Relaxed structures: In0.9375Ga0.0625As/In0.375Al0.625As0.5625P0.4375 on In0.625Al0.375As(001)

Each layer is strained to the substrate's lattice, and an alloy is one quasirandom cell.

Bulk In0.375Al0.625As0.5625P0.4375, strained in its (001) plane (10 Al, 9 As, 6 In and 7 P atoms), relaxed in r2SCAN+rVV10:
32
Lattice="8.3835 0 0 0 8.3835 0 0 0 11.0154" pbc="T T T"
Al 4.227 4.245 0.591
Al 8.344 4.203 0.613
Al 4.271 8.328 0.648
In 8.294 8.373 0.665
As 2.099 4.218 1.846
As 6.278 4.211 2.026
As 2.204 8.357 1.961
P 6.162 8.356 2.132
In 2.138 2.131 3.406
Al 6.246 2.069 3.36
Al 6.257 6.305 3.445
In 2.125 6.25 3.487
As 8.272 2.076 4.757
P 8.267 6.303 4.754
As 4.312 2.194 4.87
P 4.312 6.192 4.861
Al 4.278 4.243 6.242
In 8.301 4.238 6.25
In 4.227 8.341 6.283
In 8.349 8.333 6.299
As 2.211 4.213 7.625
P 6.167 4.214 7.689
P 2.106 8.365 7.735
P 6.279 8.369 7.795
Al 2.136 2.074 8.95
Al 6.249 2.123 8.922
Al 2.176 6.312 8.999
Al 6.214 6.268 8.969
As 8.365 2.188 10.209
As 8.365 6.196 10.202
As 4.217 2.079 10.333
P 4.221 6.303 10.323

A superlattice of the two layers (15 Al, 38 As, 1 Ga, 32 In and 10 P atoms), relaxed in r2SCAN:
96
Lattice="8.3835 0 0 0 8.3835 0 0 0 35.1409" pbc="T T T"
In 8.329 4.225 0.74
In 4.235 4.239 0.791
In 4.224 8.345 0.77
In 8.343 8.348 0.75
As 2.078 4.194 2.278
As 2.086 8.381 2.285
As 6.298 4.2 2.373
As 6.29 8.375 2.359
In 2.09 2.097 3.872
In 6.29 2.092 3.901
In 2.089 6.286 3.857
In 6.293 6.292 3.912
As 0.013 6.289 5.442
As 4.178 6.287 5.431
As 4.194 2.096 5.456
As 8.379 2.095 5.464
In 4.21 4.208 7.009
In 8.366 4.208 7.013
In 4.209 8.367 7.008
In 8.367 8.368 7.014
As 2.097 0.002 8.532
As 2.097 4.19 8.534
As 6.287 4.288 8.619
As 6.288 8.287 8.617
In 2.096 2.094 10.08
In 6.291 2.095 10.08
In 2.095 6.289 10.078
Ga 6.29 6.289 10.075
As 4.289 6.294 11.527
As 8.288 6.289 11.538
As 0.005 2.095 11.634
As 4.19 2.089 11.624
In 4.203 4.217 13.124
In 8.376 4.216 13.152
In 4.209 8.358 13.151
In 8.372 8.359 13.156
As 6.288 0 14.725
As 2.114 4.208 14.701
As 6.274 4.19 14.694
As 2.101 8.366 14.714
In 2.127 2.099 16.276
In 6.267 2.109 16.261
In 2.122 6.283 16.295
In 6.273 6.273 16.25
As 8.37 2.179 17.803
As 8.363 6.201 17.8
As 4.217 2.08 17.892
As 4.226 6.298 17.88
Al 4.235 4.2 19.19
Al 8.34 4.196 19.196
Al 4.274 8.367 19.247
In 8.302 8.376 19.266
As 2.097 4.207 20.431
As 6.284 4.202 20.621
As 2.21 8.364 20.561
P 6.166 8.364 20.727
In 2.135 2.133 22.006
Al 6.252 2.068 21.96
Al 6.255 6.304 22.032
In 2.129 6.244 22.068
P 8.268 6.302 23.337
As 8.273 2.076 23.356
P 4.313 6.191 23.447
As 4.313 2.196 23.46
Al 4.279 4.245 24.828
In 8.303 4.241 24.839
In 4.227 8.342 24.866
In 8.349 8.329 24.886
As 2.213 4.214 26.206
P 6.165 4.215 26.27
P 2.107 8.364 26.32
P 6.278 8.368 26.379
Al 2.137 2.075 27.529
Al 6.247 2.124 27.5
Al 6.212 6.266 27.547
Al 2.177 6.311 27.579
As 8.363 2.197 28.778
As 8.363 6.188 28.77
As 4.217 2.082 28.912
P 4.221 6.301 28.901
Al 4.224 4.247 30.186
Al 8.342 4.205 30.206
Al 4.273 8.327 30.236
In 8.289 8.374 30.225
As 2.096 4.222 31.442
As 2.189 8.355 31.519
As 6.275 4.216 31.62
P 6.176 8.356 31.708
Al 6.254 2.063 32.935
In 2.12 2.116 32.976
Al 6.266 6.315 33.036
In 2.101 6.269 33.066
As 8.267 2.088 34.348
As 4.302 2.108 34.413
P 4.299 6.28 34.409
P 8.262 6.293 34.372
